Relaxed crystal structures

AgGaBr4 (I41/a), relaxed in r2SCAN+rVV10:
{"group": "I4_1/a", "origin": 2, "cell": {"a": 5.779, "c": 21.784}, "sites": [["Ga", "4a", 0, 0.25, 0.125], ["Ag", "4b", 0, 0.25, 0.625], ["Br", "16f", 0.213, 0.0124, 0.1917]]}

Na3AgBr4 (Pm-3m), relaxed in r2SCAN+rVV10:
{"group": "Pm-3m", "cell": {"a": 5.842}, "sites": [["Ag", "1a", 0, 0, 0], ["Na", "3c", 0, 0.5, 0.5], ["Br", "3d", 0.5, 0, 0], ["Br", "1b", 0.5, 0.5, 0.5]]}

KNa2AgBr4 (P4/mmm), relaxed in r2SCAN+rVV10:
{"group": "P4/mmm", "cell": {"a": 6.025, "c": 6.034}, "sites": [["Ag", "1a", 0, 0, 0], ["K", "1c", 0.5, 0.5, 0], ["Na", "2e", 0, 0.5, 0.5], ["Br", "2f", 0, 0.5, 0], ["Br", "1b", 0, 0, 0.5], ["Br", "1d", 0.5, 0.5, 0.5]]}

KNa2AgBr4 (I-4m2), relaxed in r2SCAN+rVV10:
{"group": "I-4m2", "cell": {"a": 6.069, "c": 11.916}, "sites": [["Ag", "2a", 0, 0, 0], ["Na", "2b", 0, 0, 0.5], ["K", "2c", 0, 0.5, 0.25], ["Na", "2d", 0, 0.5, 0.75], ["Br", "4e", 0, 0, 0.2397], ["Br", "4f", 0, 0.5, 0.9872]]}

Na2TlAgBr4 (P4/mmm), relaxed in r2SCAN:
{"group": "P4/mmm", "cell": {"a": 6.159, "c": 6.162}, "sites": [["Ag", "1a", 0, 0, 0], ["Tl", "1c", 0.5, 0.5, 0], ["Na", "2e", 0, 0.5, 0.5], ["Br", "2f", 0, 0.5, 0], ["Br", "1b", 0, 0, 0.5], ["Br", "1d", 0.5, 0.5, 0.5]]}

K4AgBr5 (I4/m), relaxed in r2SCAN+rVV10:
{"group": "I4/m", "cell": {"a": 10.02, "c": 6.421}, "sites": [["Ag", "2a", 0, 0, 0], ["K", "8h", 0.4066, 0.2013, 0], ["Br", "2b", 0, 0, 0.5], ["Br", "8h", 0.2763, 0.909, 0]]}
